Relaxed structures: GaAs/GaP on GaAs0.75P0.25(110)

Each layer is strained to the substrate's lattice, and an alloy is one quasirandom cell.

Bulk GaP, strained in its (110) plane (GaP), relaxed in r2SCAN+rVV10:
{"group": "Imm2", "cell": {"a": 3.792, "b": 3.958, "c": 5.597}, "sites": [["Ga", "2a", 0, 0, 0.2525], ["P", "2b", 0, 0.5, 0.4975]]}

A superlattice of the two layers (8 As, 16 Ga and 8 P atoms), relaxed in r2SCAN:
32
Lattice="3.9577 0 0 0 5.597 0 0 0 31.2357" pbc="T T T"
Ga 0 0.035 0.976
As 1.979 4.202 0.999
As 0 1.406 3.003
Ga 1.979 2.823 3.014
Ga 0 0.021 5.016
As 1.979 4.206 5.024
As 0 1.408 7.026
Ga 1.979 2.819 7.032
Ga 0 0.02 9.035
As 1.979 4.205 9.042
As 0 1.407 11.044
Ga 1.979 2.819 11.052
Ga 0 0.025 13.055
As 1.979 4.204 13.066
As 0 1.403 15.069
Ga 1.979 2.833 15.093
P 1.979 4.201 17.021
Ga 0 5.551 17.042
P 0 1.399 18.918
Ga 1.979 2.765 18.909
P 1.979 4.197 20.804
Ga 0 5.569 20.813
P 0 1.4 22.706
Ga 1.979 2.772 22.701
P 1.979 4.198 24.597
Ga 0 5.571 24.601
P 0 1.398 26.5
Ga 1.979 2.771 26.492
P 1.979 4.199 28.386
Ga 0 5.565 28.397
P 0 1.404 30.284
Ga 1.979 2.754 30.261
